Relaxed point defects in ZrO2 (P21/c)

Each is one defect in a periodic cell, named by the atoms that it adds and removes. Nearby atoms may have rearranged, and its site needn't be the most stable one. Unless it was free, the lattice is the bulk crystal's, which may come from another functional.

Cu in place of one Zr atom (CuO96Zr47, charge -2, atomic moments summing to 1 μB), loosely relaxed in r2SCAN:
144
Lattice="-4.2926 10.4509 -5.2517 -4.2926 -10.4509 -5.2517 -6.8782 0 10.5326" pbc="T T T"
O -8.883 -1.462 -7.703
O -6.93 -4.384 -7.055
O -6.942 0.881 -6.886
Zr -10.282 -0.2 -6.807
Zr -8.12 -2.843 -6.363
Zr -8.125 2.355 -6.37
O -6.365 -1.792 -6.097
O -6.378 3.499 -6.061
O -4.514 -9.197 -5.382
O -4.529 -3.964 -5.368
O -4.525 1.271 -5.365
O -4.529 6.478 -5.372
O -9.694 1.253 -5.299
O -9.186 -1.273 -5.11
O -7.354 -3.489 -4.412
O -7.389 1.789 -4.361
O -7.348 6.973 -4.424
Zr -10.77 -2.387 -4.152
Zr -5.621 -2.392 -4.159
Zr -5.631 2.823 -4.154
Zr -5.565 -7.687 -4.108
Zr -5.591 8.087 -4.118
Zr -8.517 -5.022 -3.718
Zr -3.385 -5.006 -3.73
Zr -8.541 0.227 -3.713
Zr -3.393 0.212 -3.741
Zr -3.385 5.434 -3.732
Zr -8.524 5.451 -3.727
O -6.797 -0.861 -3.451
O -6.788 -6.122 -3.436
O -11.953 -0.869 -3.426
O -6.799 4.361 -3.435
O -4.961 6.512 -2.753
O -10.105 -3.886 -2.733
O -4.96 -3.875 -2.741
O -10.121 1.346 -2.702
O -4.961 1.332 -2.739
O -5.136 -9.009 -2.604
O -4.436 -6.541 -2.514
O -9.633 -1.349 -2.495
O -4.474 -1.347 -2.507
O -9.629 3.882 -2.498
O -4.475 3.856 -2.508
O -7.78 -4.368 -1.795
O -2.624 -4.337 -1.812
O -12.938 0.86 -1.78
O -7.795 0.853 -1.774
O -2.629 0.861 -1.811
O -7.784 6.091 -1.791
Zr -6.037 -5.459 -1.527
Zr -11.205 -0.226 -1.502
Zr -6.048 -0.221 -1.521
Zr -6.044 5 -1.523
Zr -8.971 -2.843 -1.093
Zr -3.805 -2.83 -1.091
Zr -8.973 2.392 -1.081
Zr -3.797 2.383 -1.093
Zr -8.946 7.631 -1.086
O -7.235 -6.972 -0.803
O -12.384 -1.763 -0.817
O -7.234 -1.753 -0.818
O -2.091 -1.727 -0.809
O -7.233 3.473 -0.811
O -2.065 3.457 -0.822
O -7.238 8.717 -0.795
O -10.54 -3.963 -0.1
O -5.389 -3.955 -0.114
O -10.544 1.264 -0.088
O -5.394 1.266 -0.11
O -10.54 6.501 -0.099
O -5.392 6.484 -0.108
O -10.062 -6.496 0.136
O -4.921 -6.483 0.126
O -10.056 -1.272 0.124
O -4.917 -1.266 0.121
O -10.053 3.962 0.131
O -4.903 3.951 0.119
O -8.221 -8.699 0.847
O -13.374 -3.49 0.846
O -8.215 -3.485 0.83
O -8.221 1.742 0.841
O -3.066 1.741 0.829
O -8.216 6.965 0.84
O -13.366 1.818 0.854
Cu -14.264 0.14 0.956
Zr -6.474 -7.619 1.118
Zr -11.657 -2.369 1.131
Zr -6.482 -2.396 1.11
Zr -11.658 2.828 1.125
Zr -6.482 2.828 1.111
Zr -9.406 -5.004 1.548
Zr -4.243 0.221 1.539
Zr -9.402 5.441 1.545
Zr -9.419 0.214 1.551
O -7.663 -6.086 1.821
O -7.67 -0.872 1.815
O -2.54 -0.871 1.804
O -12.785 -0.809 1.761
O -12.798 4.394 1.821
O -7.662 4.353 1.819
O -10.982 -3.88 2.534
O -5.812 -3.881 2.517
O -5.838 1.345 2.52
O -10.97 1.359 2.541
O -10.969 6.578 2.531
O -5.35 -1.35 2.75
O -10.487 9.108 2.749
O -10.487 -6.569 2.766
O -10.493 -1.346 2.75
O -10.489 3.887 2.773
O -5.336 3.872 2.754
O -8.647 -4.34 3.462
O -3.531 0.837 3.472
O -8.645 0.867 3.464
O -8.647 6.08 3.467
Zr -6.909 -5.434 3.74
Zr -12.179 -0.184 3.703
Zr -6.913 -0.22 3.74
Zr -6.911 5.003 3.744
Zr -12.073 -5.462 3.763
Zr -12.076 4.999 3.761
Zr -9.818 -8.055 4.193
Zr -9.853 -2.815 4.166
Zr -9.841 2.385 4.177
Zr -4.664 2.38 4.161
Zr -9.843 7.617 4.175
O -8.081 -6.956 4.437
O -8.101 -1.738 4.446
O -8.092 3.475 4.452
O -6.248 1.266 5.153
O -10.914 -6.496 5.393
O -10.938 -1.267 5.388
O -5.77 -1.267 5.38
O -10.913 3.949 5.397
O -10.93 9.123 5.358
O -9.085 -3.47 6.089
O -9.069 1.732 6.094
Zr -7.349 -2.391 6.368
Zr -7.339 2.827 6.378
Zr -5.102 0.217 6.794
O -8.529 -0.872 7.081
O -8.524 4.343 7.084
O -6.671 1.342 7.778
Zr -7.767 -0.226 9.014
